Relaxed surfaces of DyTa3S6 (P6322)

Miller indices refer to the conventional cell with roughly a = 5.7 Å, c = 13.9 Å. A slab's termination, or an adsorbate's site, needn't be the most stable one. Unless it was free, the lattice is the bulk crystal's, which may come from another functional.

A (0001) slab (4 Dy, 24 S and 12 Ta atoms), relaxed in r2SCAN:
40
Lattice="5.7822 0 0 0 10.015 0 0 0 29.1386" pbc="T T F"
Dy 2.903 8.345 7.978
S 0.966 1.678 9.543
S 0.968 4.998 9.542
S 3.88 0.047 9.553
S 3.855 3.34 9.552
S 3.874 6.625 9.553
S 0.919 8.35 9.551
Ta 0.026 0.026 11.121
Ta 2.872 1.7 11.109
Ta 0 3.339 11.096
Ta 2.87 4.977 11.109
Ta 0.025 6.651 11.118
Ta 2.893 8.344 11.133
S 0.943 1.684 12.698
S 3.872 3.358 12.694
S 0.971 4.979 12.699
S 3.834 6.659 12.676
S 0.972 8.366 12.691
S 3.871 10.009 12.676
Dy 2.905 1.669 14.569
Dy 5.768 6.677 14.569
S 1.919 3.358 16.448
S 1.948 6.692 16.441
S 4.801 8.365 16.444
S 1.92 9.986 16.44
S 4.839 1.651 16.462
S 4.803 5.002 16.463
Ta 2.867 1.644 18.02
Ta 5.78 3.337 18.006
Ta 2.865 5.034 18.018
Ta 0.019 6.707 18.03
Ta 2.891 8.347 18.042
Ta 0.021 9.984 18.03
S 4.799 1.617 19.586
S 1.972 3.342 19.587
S 4.794 5.054 19.585
S 1.925 6.686 19.596
S 4.818 8.347 19.587
S 1.923 10.005 19.597
Dy 5.77 3.337 21.16

A (0001) slab (2 Dy, 12 S and 6 Ta atoms), relaxed in r2SCAN with the first 10 atoms held:
20
Lattice="5.7822 0 0 -2.8911 5.0075 0 0 0 27.2592" pbc="T T F"
S 1.914 0.018 10.811
S 4.81 1.649 10.811
S 1.949 3.341 10.811
Dy 0 3.338 12.69
S 3.868 0.018 14.569
S 0.972 1.649 14.569
S 3.833 3.341 14.569
Ta 0 0 16.14
Ta 2.891 1.669 16.139
Ta 0 3.338 16.14
S 1.928 0.001 7.703
S 4.817 1.669 7.703
S 1.928 3.338 7.703
Ta 0 0 9.223
Ta 2.891 1.669 9.225
Ta 0 3.338 9.227
S 0.942 1.668 17.724
S -1.918 3.358 17.724
S 0.976 4.99 17.724
Dy 2.891 1.669 19.462
